Relaxed point defects in LaCuW2O8 (P-1)

Each is one defect in a periodic cell, named by the atoms that it adds and removes. Nearby atoms may have rearranged, and its site needn't be the most stable one. Unless it was free, the lattice is the bulk crystal's, which may come from another functional.

W in place of one O atom (Cu8La8O63W17, charge -2), loosely relaxed in r2SCAN:
96
Lattice="7.3211 -7.4919 0.0755 -0.5101 -0.8881 -12.1035 10.554 3.2237 -6.0609" pbc="T T T"
O 8.396 1.741 -16.913
O 12.557 -1.8 -16.533
W 13.947 -5.324 -16.144
O 14.759 -3.734 -15.206
O 10.527 0.509 -15.08
La 6.929 -1.541 -14.856
O 6.256 0.839 -14.901
O 9.53 -2.151 -14.817
W 10.297 -0.776 -13.906
O 4.73 -1.365 -13.657
W 14.308 -5.033 -13.628
O 11.244 -4.023 -13.606
O 12.016 -1.456 -13.626
O 8.462 -0.384 -13.374
O 8.737 -5.051 -13.188
O 13.907 -3.099 -12.759
O 6.651 -2.928 -12.656
Cu 12.216 -5.923 -12.274
W 12.102 -3.177 -12.257
Cu 8.474 -3.142 -12.322
W 4.877 -3.036 -12.302
O 10.477 0.405 -12.254
O 10.586 -7.044 -12.162
Cu 16.238 -3.871 -12.247
W 8.505 1.22 -12.121
O 10.139 -2.268 -12.021
O 2.946 -2.226 -12.03
W 8.64 -6.263 -11.87
Cu 5.05 -6.165 -11.789
O 6.686 1.101 -11.726
O 6.872 -6.382 -11.498
O 4.732 -4.238 -10.975
O 12.235 -1.611 -10.934
O 5.026 -1.492 -10.936
O 11.9 -4.253 -10.808
O 9.164 2.294 -10.684
O 1.474 -0.451 -10.597
O 9.233 -5.289 -10.485
O 8.653 -0.483 -10.545
W 10.368 -1.158 -10.373
W 3.216 -1.063 -10.357
O 11.177 0.238 -9.484
O 3.958 0.34 -9.47
La 6.531 -0.237 -9.382
La 6.616 -7.756 -9.284
La 13.66 -0.418 -9.3
O 10.206 -2.403 -9.148
O 3.027 -2.293 -9.126
O 7.185 -2.637 -8.921
La 10.676 2.555 -8.874
O 6.341 -5.304 -8.771
O 14.373 -2.762 -8.796
La 10.894 -4.802 -8.721
La 3.643 -4.711 -8.723
O 13.453 -5.428 -8.598
W 7.004 -3.964 -7.785
O 8.257 -7.291 -7.577
W 14.169 -4.054 -7.627
O 8.129 0.145 -7.607
O 15.915 -4.708 -7.451
O 8.741 -4.607 -7.512
O 5.164 -3.586 -7.218
O 5.399 -0.853 -7.157
O 12.364 -3.674 -7.06
O 12.701 -0.98 -7.082
O 10.502 1.202 -6.578
O 10.621 -6.245 -6.5
W 8.843 -6.33 -6.174
Cu 12.338 0.923 -6.239
Cu 5.102 1.092 -6.151
W 8.724 1.094 -6.191
O 6.857 -5.548 -5.985
O 7.175 -2.882 -6.039
O 14.447 -2.954 -5.911
W 5.208 -2.067 -5.853
Cu 1.604 -1.995 -5.851
O 6.806 1.843 -5.852
Cu 8.881 -2.037 -5.805
W 12.509 -2.118 -5.649
O 3.433 -2.184 -5.534
O 10.71 -2.212 -5.419
O 1.344 -0.071 -4.956
O 8.571 -0.161 -4.899
O 8.887 -4.828 -4.825
O 5.296 -3.793 -4.498
O 5.779 -1.107 -4.451
W 7.027 -4.427 -4.275
O 12.674 -3.598 -4.245
La 10.384 -3.636 -3.31
O 7.776 -3.066 -3.334
O 6.849 -5.728 -3.112
O 11.016 -6.074 -2.937
O 2.77 -1.244 -2.685
W 3.501 0.163 -1.802
O 4.806 -3.132 -1.576
O 9.013 -6.909 -1.145

W in place of one O atom (Cu8La8O63W17, charge -4), loosely relaxed in r2SCAN:
96
Lattice="7.3211 -7.4919 0.0755 -0.5101 -0.8881 -12.1035 10.554 3.2237 -6.0609" pbc="T T T"
O 8.315 1.68 -16.995
O 12.59 -2.077 -16.528
W 13.803 -5.349 -16.35
O 14.623 -4.011 -15.477
O 6.275 0.855 -15.256
La 17.213 -4.928 -15.162
La 9.989 -4.384 -15.102
O 9.293 -2.108 -14.818
La 6.944 -1.517 -14.848
O 10.387 0.497 -14.792
La 14.249 -1.671 -14.714
O 11.942 -4.182 -13.902
O 12.095 -1.259 -13.8
O 4.748 -1.357 -13.65
W 10.189 -1.034 -13.565
O 8.253 -0.262 -13.227
O 16.013 -5.019 -13.065
O 9.019 -4.896 -12.904
O 13.995 -2.822 -12.789
O 6.669 -2.854 -12.615
W 11.929 -2.835 -12.577
W 4.88 -3.064 -12.32
Cu 15.718 -3.059 -12.195
O 3.262 0.35 -12.16
O 10.406 0.465 -12.102
Cu 12.181 -6.043 -11.971
O 2.988 -2.287 -12.009
Cu 8.207 -1.971 -11.948
W 8.429 1.243 -11.848
W 8.563 -6.454 -11.712
Cu 5.006 -6.187 -11.74
O 6.811 -6.438 -11.501
W 9.839 -3.76 -11.5
O 6.652 1.211 -11.527
O 11.714 -4.274 -11.061
O 4.768 -4.286 -11.005
O 12.326 -1.617 -10.995
O 5.065 -1.527 -10.927
W 10.43 -1.23 -10.857
O 8.55 -0.423 -10.558
O 1.494 -0.504 -10.524
O 9.052 2.238 -10.475
O 9.368 -5.405 -10.316
W 3.272 -1.137 -10.304
O 10.016 -2.741 -9.703
O 11.264 0.22 -9.532
La 13.588 -0.389 -9.363
O 4.043 0.279 -9.382
La 6.509 -0.308 -9.341
O 3.099 -2.398 -9.118
O 7.184 -2.726 -8.934
O 14.444 -2.748 -8.937
La 10.804 2.395 -8.87
O 6.354 -5.406 -8.683
O 13.492 -5.395 -8.692
La 10.95 -4.877 -8.685
W 7.014 -4.022 -7.76
W 14.252 -4.031 -7.765
O 8.165 0.177 -7.674
O 8.308 -7.268 -7.516
O 15.968 -4.689 -7.507
O 8.777 -4.587 -7.456
O 5.203 -3.579 -7.21
O 12.4 -3.596 -7.226
O 5.455 -0.874 -7.105
O 12.676 -0.892 -7.104
O 10.526 1.146 -6.535
O 10.64 -6.203 -6.439
Cu 5.134 0.993 -6.222
Cu 12.345 1.021 -6.186
W 8.74 1.084 -6.242
W 8.857 -6.296 -6.12
O 14.428 -2.942 -6.064
O 7.198 -2.888 -6.016
O 6.793 1.907 -6.03
O 6.914 -5.528 -5.921
W 5.232 -2.113 -5.805
W 12.474 -2.123 -5.802
Cu 8.889 -2.105 -5.731
Cu 1.583 -1.989 -5.677
O 3.446 -2.204 -5.532
O 10.707 -2.186 -5.458
O 8.483 -0.166 -4.988
O 1.353 -0.049 -4.908
O 8.936 -4.789 -4.722
O 5.347 -3.788 -4.485
O 12.58 -3.839 -4.535
O 5.777 -1.109 -4.423
W 7.091 -4.433 -4.184
O 7.749 -3.066 -3.205
O 6.888 -5.753 -3.057
O 11.065 -5.99 -2.852
O 2.828 -1.217 -2.679
W 3.522 0.204 -1.763
O 4.84 -3.139 -1.612
O 9.007 -6.911 -1.159

W in place of one O atom (Cu8La8O63W17, charge +3, atomic moments summing to 0.9 μB), loosely relaxed in r2SCAN:
96
Lattice="7.3211 -7.4919 0.0755 -0.5101 -0.8881 -12.1035 10.554 3.2237 -6.0609" pbc="T T T"
O 8.305 1.751 -16.959
O 12.555 -2.072 -16.49
W 13.792 -5.382 -16.396
O 14.55 -4.045 -15.185
O 10.561 0.523 -15.132
La 6.956 -1.586 -14.85
O 6.445 1.093 -14.891
O 9.603 -2.136 -14.815
W 10.357 -0.743 -13.949
O 11.493 -4.075 -13.586
O 12.072 -1.424 -13.606
O 4.776 -1.325 -13.644
W 14.301 -5.057 -13.37
O 8.516 -0.296 -13.404
O 8.797 -4.995 -13.158
O 13.925 -3.278 -12.621
O 6.676 -2.906 -12.637
Cu 8.488 -3.105 -12.27
W 4.903 -3.025 -12.289
Cu 16.244 -3.821 -12.162
W 12.028 -3.063 -12.217
O 10.536 0.42 -12.245
O 10.536 -7.073 -12.115
W 8.641 1.193 -12.062
O 2.968 -2.221 -12.031
O 10.172 -2.245 -12.047
Cu 5.016 -6.156 -11.852
W 8.624 -6.243 -11.88
O 6.654 1.232 -11.916
Cu 12.116 -6.149 -11.725
O 6.849 -6.38 -11.523
O 4.726 -4.257 -10.984
O 11.864 -4.265 -10.907
O 12.222 -1.553 -10.904
O 5.019 -1.493 -10.921
O 9.155 2.361 -10.747
O 1.45 -0.465 -10.591
O 8.634 -0.396 -10.627
O 9.207 -5.309 -10.465
W 3.19 -1.092 -10.346
W 10.376 -1.078 -10.348
O 3.942 0.322 -9.467
La 6.684 -7.733 -9.371
O 11.124 0.287 -9.437
La 6.487 -0.354 -9.303
O 10.162 -2.351 -9.179
O 3.02 -2.349 -9.138
O 14.394 -2.755 -8.924
O 7.127 -2.733 -8.941
La 3.686 -4.727 -8.794
La 10.78 2.664 -8.798
O 6.19 -5.395 -8.681
O 13.468 -5.416 -8.692
La 10.803 -4.819 -8.701
W 6.939 -4.016 -7.759
W 14.178 -4.037 -7.769
O 8.165 0.136 -7.619
O 8.144 -7.316 -7.514
O 8.678 -4.656 -7.528
O 15.883 -4.72 -7.458
O 5.116 -3.595 -7.183
O 5.412 -0.849 -7.152
O 12.391 -3.645 -7.145
O 12.671 -0.891 -7.094
O 10.537 1.196 -6.582
O 10.588 -6.242 -6.55
W 8.822 -6.33 -6.159
Cu 5.07 0.963 -6.19
Cu 12.358 1.02 -6.237
W 8.778 1.08 -6.231
O 7.172 -2.892 -6.062
O 6.848 -5.524 -5.938
O 14.426 -3.017 -5.934
Cu 1.653 -1.926 -5.884
W 5.226 -2.064 -5.829
W 12.459 -2.103 -5.793
Cu 8.864 -2.024 -5.836
O 6.73 1.783 -5.832
O 3.458 -2.152 -5.484
O 10.692 -2.223 -5.481
O 1.331 -0.058 -4.929
O 8.59 -0.125 -4.914
O 8.896 -4.824 -4.818
O 5.331 -3.749 -4.472
O 12.598 -3.833 -4.405
O 5.822 -1.085 -4.449
W 7.049 -4.405 -4.246
La 10.353 -3.646 -3.277
La 3.177 -3.548 -3.267
O 7.83 -3.039 -3.323
O 6.856 -5.69 -3.076
O 11.086 -6.029 -2.902
O 2.786 -1.19 -2.681
W 3.554 0.194 -1.79
O 4.831 -3.1 -1.575
O 9.032 -6.867 -1.154

W in place of one O atom (Cu8La8O63W17, charge +1, atomic moments summing to 1 μB), loosely relaxed in r2SCAN:
96
Lattice="7.3211 -7.4919 0.0755 -0.5101 -0.8881 -12.1035 10.554 3.2237 -6.0609" pbc="T T T"
O 8.298 1.758 -16.927
O 12.57 -2.059 -16.513
W 13.797 -5.302 -16.369
O 10.574 0.524 -15.091
O 14.541 -4.04 -15.038
O 9.554 -2.11 -14.788
La 6.952 -1.501 -14.849
O 6.44 1.173 -14.788
W 10.361 -0.744 -13.902
O 11.522 -4.057 -13.684
O 4.763 -1.325 -13.652
O 12.071 -1.44 -13.626
O 8.506 -0.248 -13.387
O 8.78 -5.029 -13.152
W 14.153 -5.018 -13.214
O 14.052 -3.026 -12.651
O 6.681 -2.9 -12.658
Cu 8.502 -3.094 -12.298
W 12.165 -3.147 -12.261
W 4.905 -3.033 -12.303
Cu 16.216 -3.857 -12.203
O 10.537 0.41 -12.229
O 10.53 -7.086 -12.11
O 10.214 -2.294 -12.059
O 2.959 -2.237 -12.035
W 8.587 1.187 -11.991
W 8.607 -6.268 -11.863
Cu 5.009 -6.182 -11.836
Cu 12.04 -5.986 -11.832
O 6.617 1.123 -11.79
O 6.836 -6.403 -11.493
O 4.747 -4.264 -11.001
O 12.267 -1.576 -10.939
O 5.011 -1.509 -10.928
O 11.897 -4.204 -10.811
O 1.437 -0.485 -10.577
O 8.668 -0.485 -10.615
O 9.123 2.271 -10.621
O 9.207 -5.328 -10.461
W 10.42 -1.142 -10.382
W 3.185 -1.104 -10.345
O 11.168 0.247 -9.474
O 3.935 0.301 -9.465
La 6.508 -0.329 -9.374
La 6.635 -7.765 -9.316
O 10.213 -2.389 -9.176
O 3.022 -2.364 -9.14
O 7.148 -2.727 -8.955
O 14.377 -2.763 -8.897
La 3.693 -4.765 -8.775
La 10.765 2.606 -8.805
O 6.22 -5.392 -8.703
O 13.462 -5.437 -8.697
La 10.828 -4.828 -8.708
W 14.176 -4.071 -7.752
W 6.951 -4.01 -7.776
O 8.165 0.139 -7.649
O 8.192 -7.314 -7.548
O 8.688 -4.652 -7.525
O 15.919 -4.686 -7.491
O 5.136 -3.587 -7.208
O 12.369 -3.645 -7.154
O 5.434 -0.859 -7.178
O 12.657 -0.885 -7.106
O 10.494 1.22 -6.569
O 10.589 -6.254 -6.522
W 8.819 -6.34 -6.164
Cu 5.086 1.002 -6.236
Cu 12.319 1.032 -6.234
W 8.714 1.099 -6.245
O 7.181 -2.895 -6.071
O 14.408 -2.987 -5.982
O 6.771 1.845 -5.982
O 6.847 -5.552 -5.944
Cu 1.659 -1.954 -5.877
W 5.242 -2.056 -5.846
W 12.46 -2.103 -5.805
Cu 8.862 -2.016 -5.833
O 10.688 -2.202 -5.475
O 3.472 -2.143 -5.504
O 1.317 -0.07 -4.934
O 8.551 -0.116 -4.927
O 8.899 -4.82 -4.821
O 5.335 -3.755 -4.491
O 5.836 -1.076 -4.463
O 12.57 -3.816 -4.409
W 7.057 -4.404 -4.252
La 3.168 -3.583 -3.293
La 10.353 -3.611 -3.275
O 7.81 -3.02 -3.335
O 6.872 -5.692 -3.081
O 11.044 -6.03 -2.893
O 2.786 -1.207 -2.686
W 3.533 0.183 -1.788
O 4.825 -3.105 -1.587
O 9.016 -6.894 -1.14

W in place of one O atom (Cu8La8O63W17, charge -1, atomic moments summing to 0.9 μB), loosely relaxed in r2SCAN:
96
Lattice="7.3211 -7.4919 0.0755 -0.5101 -0.8881 -12.1035 10.554 3.2237 -6.0609" pbc="T T T"
O 8.404 1.753 -16.941
O 12.556 -1.858 -16.504
W 13.958 -5.317 -16.199
O 14.71 -3.75 -15.19
O 10.524 0.505 -15.097
La 6.929 -1.554 -14.852
O 6.303 0.855 -14.914
O 9.574 -2.187 -14.798
W 10.306 -0.772 -13.918
W 14.306 -5.088 -13.653
O 4.723 -1.37 -13.651
O 12.028 -1.466 -13.615
O 11.401 -4.148 -13.506
O 8.478 -0.401 -13.385
O 8.768 -5.039 -13.187
O 13.853 -3.192 -12.705
O 6.651 -2.925 -12.637
Cu 16.252 -3.855 -12.274
Cu 8.478 -3.143 -12.318
W 4.877 -3.031 -12.29
O 10.488 0.386 -12.254
O 10.571 -7.058 -12.152
Cu 12.212 -6.021 -12.249
W 12.085 -3.102 -12.193
W 8.504 1.233 -12.167
O 10.156 -2.269 -12.024
O 2.933 -2.231 -12.023
W 8.635 -6.253 -11.869
Cu 5.04 -6.144 -11.786
O 6.673 1.089 -11.779
O 6.867 -6.352 -11.5
O 4.718 -4.232 -10.96
O 12.228 -1.567 -10.929
O 5.01 -1.489 -10.93
O 11.94 -4.262 -10.835
O 9.173 2.299 -10.742
O 8.627 -0.466 -10.571
O 1.457 -0.443 -10.594
O 9.247 -5.284 -10.49
W 3.196 -1.064 -10.355
W 10.332 -1.113 -10.37
O 11.149 0.242 -9.462
O 3.941 0.34 -9.469
La 6.492 -0.248 -9.373
La 6.622 -7.74 -9.289
La 13.683 -0.393 -9.29
O 10.195 -2.39 -9.179
O 3.01 -2.296 -9.123
O 7.171 -2.635 -8.916
La 10.669 2.585 -8.888
O 6.32 -5.299 -8.756
O 14.356 -2.755 -8.812
La 10.875 -4.807 -8.708
La 3.657 -4.706 -8.724
O 13.441 -5.416 -8.62
W 7 -3.96 -7.778
W 14.165 -4.053 -7.65
O 8.245 -7.281 -7.568
O 8.13 0.15 -7.63
O 15.907 -4.698 -7.473
O 8.738 -4.596 -7.517
O 5.159 -3.588 -7.2
O 5.395 -0.848 -7.152
O 12.364 -3.67 -7.064
O 12.693 -0.968 -7.067
O 10.492 1.195 -6.602
O 10.622 -6.23 -6.512
W 8.848 -6.319 -6.168
Cu 12.316 0.955 -6.241
Cu 5.103 1.087 -6.159
W 8.719 1.087 -6.213
O 6.871 -5.53 -5.98
O 7.178 -2.874 -6.036
O 14.448 -2.965 -5.914
Cu 1.613 -1.997 -5.87
O 6.809 1.846 -5.874
W 5.209 -2.061 -5.846
Cu 8.884 -2.031 -5.774
W 12.502 -2.117 -5.661
O 3.435 -2.182 -5.518
O 10.713 -2.22 -5.406
O 1.358 -0.066 -4.959
O 8.574 -0.147 -4.905
O 8.904 -4.817 -4.822
O 5.31 -3.777 -4.483
O 5.783 -1.094 -4.449
W 7.041 -4.413 -4.269
O 12.67 -3.647 -4.267
La 10.419 -3.657 -3.284
O 7.797 -3.058 -3.327
O 6.856 -5.714 -3.112
O 11.02 -6.083 -2.93
O 2.754 -1.246 -2.678
W 3.494 0.157 -1.794
O 4.806 -3.133 -1.561
O 9.006 -6.899 -1.142

W in place of one O atom (Cu8La8O63W17, charge -3, atomic moments summing to 1 μB), loosely relaxed in r2SCAN:
96
Lattice="7.3211 -7.4919 0.0755 -0.5101 -0.8881 -12.1035 10.554 3.2237 -6.0609" pbc="T T T"
O 8.317 1.685 -16.994
O 12.599 -2.071 -16.528
W 13.798 -5.352 -16.349
O 14.622 -4.012 -15.477
O 6.277 0.854 -15.253
La 17.193 -4.924 -15.148
La 9.966 -4.386 -15.135
La 6.952 -1.521 -14.864
O 9.295 -2.112 -14.799
O 10.4 0.492 -14.782
La 14.259 -1.675 -14.716
O 11.919 -4.199 -13.891
O 12.094 -1.277 -13.797
O 4.763 -1.336 -13.636
W 10.191 -1.019 -13.564
O 8.259 -0.264 -13.225
O 15.998 -5.022 -13.061
O 9.014 -4.907 -12.865
O 13.989 -2.844 -12.786
W 11.942 -2.854 -12.584
O 6.668 -2.845 -12.594
W 4.881 -3.064 -12.312
Cu 15.717 -3.054 -12.193
O 3.261 0.349 -12.16
O 10.404 0.479 -12.099
Cu 12.189 -6.063 -11.963
O 2.988 -2.286 -12.004
Cu 8.2 -1.935 -11.941
W 8.425 1.248 -11.84
W 8.568 -6.483 -11.733
Cu 5.011 -6.196 -11.733
O 6.819 -6.447 -11.507
W 9.856 -3.715 -11.507
O 6.65 1.198 -11.511
O 11.699 -4.29 -11.066
O 4.772 -4.291 -11.008
O 12.334 -1.624 -10.993
O 5.05 -1.527 -10.905
W 10.449 -1.207 -10.863
O 1.479 -0.537 -10.532
O 8.56 -0.422 -10.548
O 9.042 2.246 -10.471
O 9.329 -5.378 -10.356
W 3.269 -1.137 -10.3
O 10.024 -2.745 -9.717
O 11.278 0.227 -9.541
La 13.601 -0.397 -9.367
O 3.978 0.267 -9.376
La 6.527 -0.301 -9.323
O 3.093 -2.395 -9.115
O 14.435 -2.755 -8.937
O 7.182 -2.726 -8.943
La 10.797 2.398 -8.875
O 6.351 -5.407 -8.686
O 13.467 -5.4 -8.684
La 10.935 -4.859 -8.659
W 7.011 -4.02 -7.765
W 14.244 -4.035 -7.764
O 8.171 0.179 -7.67
O 8.303 -7.271 -7.522
O 15.959 -4.689 -7.512
O 8.775 -4.589 -7.462
O 5.202 -3.583 -7.211
O 12.391 -3.595 -7.221
O 5.448 -0.875 -7.113
O 12.682 -0.893 -7.106
O 10.637 -6.204 -6.452
O 10.532 1.161 -6.543
Cu 5.132 0.992 -6.22
Cu 12.353 1.01 -6.209
W 8.748 1.09 -6.238
W 8.854 -6.302 -6.124
O 14.426 -2.942 -6.066
O 7.199 -2.887 -6.023
O 6.792 1.905 -6.025
O 6.914 -5.529 -5.921
W 5.234 -2.112 -5.809
W 12.477 -2.118 -5.797
Cu 8.893 -2.105 -5.746
Cu 1.589 -1.984 -5.677
O 3.451 -2.21 -5.532
O 10.709 -2.18 -5.447
O 8.501 -0.163 -4.986
O 1.354 -0.053 -4.911
O 8.94 -4.794 -4.726
O 5.354 -3.786 -4.483
O 12.578 -3.833 -4.525
O 5.778 -1.107 -4.426
W 7.093 -4.436 -4.185
O 7.765 -3.073 -3.205
O 6.891 -5.753 -3.056
O 11.069 -5.996 -2.869
O 2.845 -1.207 -2.682
W 3.549 0.204 -1.778
O 4.857 -3.122 -1.615
O 9.018 -6.898 -1.167

W in place of one La atom (Cu8La7O64W17, charge +3), loosely relaxed in r2SCAN:
96
Lattice="7.3211 -7.4919 0.0755 -0.5101 -0.8881 -12.1035 10.554 3.2237 -6.0609" pbc="T T T"
O 8.249 1.697 -17.01
O 12.544 -2.037 -16.569
W 13.783 -5.381 -16.377
O 14.393 -3.947 -15.483
O 6.206 0.844 -15.262
O 9.653 -1.913 -14.962
O 10.533 0.925 -15.03
La 14.19 -1.671 -14.857
La 6.893 -1.489 -14.889
W 10.352 -0.587 -13.982
O 16.3 -5.042 -13.716
O 11.536 -3.905 -13.696
O 12.052 -1.255 -13.67
O 4.691 -1.244 -13.548
O 8.498 -0.185 -13.492
O 8.415 -7.863 -12.959
O 8.327 -5.13 -12.732
O 6.668 -2.819 -12.693
O 13.927 -2.948 -12.539
Cu 8.55 -3.184 -12.384
W 4.927 -3.045 -12.253
W 12.137 -2.977 -12.282
O 10.495 0.54 -12.29
O 10.114 -2.07 -12.228
W 8.501 1.331 -12.186
O 6.736 1.331 -12.012
O 10.44 -7.054 -11.883
Cu 12.193 -6.172 -11.881
O 2.952 -2.25 -11.891
Cu 15.675 -3.424 -11.806
W 8.502 -6.437 -11.551
Cu 5.078 -6.382 -11.412
O 4.88 -4.364 -11.017
O 11.833 -4.219 -11.022
O 12.144 -1.474 -10.954
O 16.406 -4.972 -10.856
O 5.048 -1.557 -10.847
O 8.598 -0.163 -10.778
O 6.791 -6.939 -10.721
W 10.311 -0.987 -10.486
O 9.145 -5.444 -10.227
W 3.252 -1.182 -10.19
O 1.434 -0.596 -10.164
O 11.081 0.333 -9.508
O 9.998 -2.289 -9.376
La 6.541 -0.344 -9.311
O 3.995 0.245 -9.344
O 7.106 -2.979 -8.974
O 14.411 -2.742 -9.02
O 3.158 -2.435 -8.984
W 7.052 -7.779 -8.897
O 13.478 -5.403 -8.777
La 10.931 -4.788 -8.773
La 10.744 2.638 -8.791
O 6.455 -5.811 -8.551
W 14.215 -4.019 -7.829
W 6.973 -4.201 -7.737
O 8.153 0.174 -7.704
O 8.272 -7.391 -7.638
O 15.942 -4.664 -7.584
O 8.76 -4.748 -7.478
O 12.376 -3.586 -7.298
O 5.179 -3.814 -7.191
O 5.464 -0.998 -7.198
O 12.642 -0.859 -7.156
O 10.494 1.214 -6.615
O 10.662 -6.324 -6.484
Cu 5.162 0.925 -6.355
W 8.726 1.107 -6.258
Cu 12.314 1.022 -6.196
W 8.931 -6.27 -6.054
O 7.221 -2.998 -6.103
O 14.428 -2.915 -6.121
O 6.757 1.913 -6.104
O 6.912 -5.602 -5.862
W 5.259 -2.188 -5.87
W 12.487 -2.11 -5.869
Cu 1.678 -1.96 -5.901
Cu 8.872 -2.045 -5.881
O 3.484 -2.282 -5.547
O 10.704 -2.222 -5.536
O 8.513 -0.169 -5.011
O 1.362 -0.137 -4.998
O 9.026 -4.887 -4.771
O 12.539 -3.848 -4.584
O 5.803 -1.189 -4.498
O 5.375 -3.825 -4.438
W 7.103 -4.415 -4.227
O 7.924 -3.024 -3.382
La 10.506 -3.516 -3.326
La 3.145 -3.554 -3.243
O 6.979 -5.67 -3.02
O 10.874 -5.918 -2.629
O 2.725 -1.13 -2.597
O 4.8 -3.008 -1.576
W 3.457 0.209 -1.612

W in place of one La atom (Cu8La7O64W17, charge +2, atomic moments summing to 1 μB), loosely relaxed in r2SCAN:
96
Lattice="7.3211 -7.4919 0.0755 -0.5101 -0.8881 -12.1035 10.554 3.2237 -6.0609" pbc="T T T"
O 8.266 1.703 -16.996
O 12.55 -2.041 -16.562
W 13.795 -5.376 -16.372
O 14.389 -3.945 -15.47
O 6.217 0.842 -15.265
O 10.547 0.865 -15.007
O 9.651 -1.947 -14.947
La 6.915 -1.493 -14.887
La 14.206 -1.666 -14.847
W 10.355 -0.613 -13.966
O 16.29 -5.085 -13.708
O 11.526 -3.931 -13.682
O 12.064 -1.283 -13.661
O 4.7 -1.241 -13.559
O 8.497 -0.215 -13.469
O 8.343 -5.128 -12.781
O 6.671 -2.82 -12.686
O 13.929 -2.963 -12.535
Cu 8.549 -3.177 -12.382
W 4.924 -3.026 -12.254
W 12.138 -2.99 -12.278
O 10.499 0.519 -12.27
O 10.125 -2.091 -12.204
W 8.51 1.318 -12.184
O 6.743 1.317 -11.999
O 10.448 -7.057 -11.897
Cu 12.198 -6.175 -11.87
O 2.946 -2.241 -11.906
Cu 15.677 -3.436 -11.802
W 8.501 -6.416 -11.571
Cu 5.077 -6.332 -11.437
O 4.857 -4.323 -11.002
O 11.843 -4.221 -11.004
O 5.037 -1.534 -10.857
O 12.151 -1.484 -10.943
O 6.808 -6.877 -10.782
O 16.409 -4.986 -10.847
O 8.602 -0.179 -10.758
W 10.317 -0.994 -10.473
O 9.161 -5.423 -10.252
W 3.227 -1.17 -10.2
O 1.414 -0.595 -10.194
O 11.088 0.325 -9.493
O 10.008 -2.296 -9.358
La 6.53 -0.351 -9.304
O 3.98 0.247 -9.345
O 7.09 -2.959 -8.976
O 14.416 -2.748 -9.021
O 3.145 -2.439 -9.008
W 7.009 -7.791 -8.924
O 13.483 -5.408 -8.77
La 10.914 -4.8 -8.757
La 10.756 2.639 -8.797
O 6.428 -5.777 -8.569
W 14.217 -4.022 -7.825
W 6.967 -4.198 -7.747
O 8.152 0.169 -7.694
O 8.261 -7.366 -7.62
O 15.947 -4.668 -7.584
O 8.756 -4.704 -7.48
O 12.38 -3.588 -7.296
O 5.171 -3.793 -7.187
O 5.452 -0.979 -7.185
O 12.651 -0.863 -7.153
O 10.497 1.215 -6.615
O 10.644 -6.312 -6.514
Cu 5.146 0.961 -6.334
W 8.729 1.111 -6.256
Cu 12.315 1.022 -6.199
W 8.9 -6.308 -6.104
O 7.213 -2.983 -6.098
O 14.434 -2.916 -6.119
O 6.767 1.917 -6.099
O 6.894 -5.595 -5.877
W 5.264 -2.178 -5.862
W 12.491 -2.114 -5.862
Cu 1.679 -1.963 -5.892
Cu 8.874 -2.039 -5.866
O 3.487 -2.278 -5.533
O 10.709 -2.223 -5.534
O 8.523 -0.158 -5.002
O 1.357 -0.13 -4.984
O 9.002 -4.892 -4.795
O 12.545 -3.85 -4.58
O 5.812 -1.179 -4.486
O 5.381 -3.823 -4.44
W 7.114 -4.422 -4.237
O 7.923 -3.028 -3.379
La 3.155 -3.556 -3.251
La 10.487 -3.532 -3.331
O 6.973 -5.68 -3.03
O 10.888 -5.922 -2.65
O 2.737 -1.134 -2.603
O 4.797 -3.004 -1.575
W 3.464 0.213 -1.622
O 8.935 -6.969 -0.881
